Relaxed crystal structures

PbY4N3 (P63/mmc), relaxed in r2SCAN:
{"group": "P6_3/mmc", "cell": {"a": 3.515, "c": 26.684}, "sites": [["Pb", "2c", "1/3", "2/3", 0.25], ["Y", "4e", 0, 0, 0.1531], ["Y", "4f", "1/3", "2/3", 0.0509], ["N", "2a", 0, 0, 0], ["N", "4f", "1/3", "2/3", 0.6081]]}

YN (Fm-3m), relaxed in r2SCAN:
{"group": "Fm-3m", "cell": {"a": 4.896}, "sites": [["Y", "4a", 0, 0, 0], ["N", "4b", 0.5, 0.5, 0.5]]}

YMoN2 (Pnma), relaxed in r2SCAN:
{"group": "Pnma", "cell": {"a": 5.705, "b": 3.189, "c": 10.548}, "sites": [["Y", "4c", 0.0777, 0.25, 0.1468], ["Mo", "4c", 0.4364, 0.25, 0.9083], ["N", "4c", 0.1649, 0.25, 0.7496], ["N", "4c", 0.2589, 0.25, 0.4928]]}

YMoN2 (P63/mmc), relaxed in r2SCAN:
{"group": "P6_3/mmc", "cell": {"a": 3.163, "c": 10.906}, "sites": [["Y", "2a", 0, 0, 0], ["Mo", "2d", "1/3", "2/3", 0.75], ["N", "4f", "1/3", "2/3", 0.1367]]}

Y3InN2 (P63/mmc), relaxed in r2SCAN:
{"group": "P6_3/mmc", "cell": {"a": 3.504, "c": 21.395}, "sites": [["Y", "2a", 0, 0, 0], ["Y", "4f", "1/3", "2/3", 0.1271], ["In", "2b", 0, 0, 0.25], ["N", "4f", "1/3", "2/3", 0.568]]}

Y4InN3 (P63/mmc), relaxed in r2SCAN:
{"group": "P6_3/mmc", "cell": {"a": 3.494, "c": 27.04}, "sites": [["Y", "4e", 0, 0, 0.1524], ["Y", "4f", "1/3", "2/3", 0.0506], ["In", "2c", "1/3", "2/3", 0.25], ["N", "2a", 0, 0, 0], ["N", "4f", "1/3", "2/3", 0.6066]]}

YMoN3 (Pna21), relaxed in r2SCAN:
{"group": "Pna2_1", "cell": {"a": 5.749, "b": 5.414, "c": 7.825}, "sites": [["Y", "4a", 0.0685, 0.9876, 0.25], ["Mo", "4a", 0.0425, 0.4847, 0.0256], ["N", "4a", 0.4749, 0.0945, 0.2502], ["N", "4a", 0.2934, 0.6941, 0.0513], ["N", "4a", 0.3144, 0.6972, 0.4523]]}
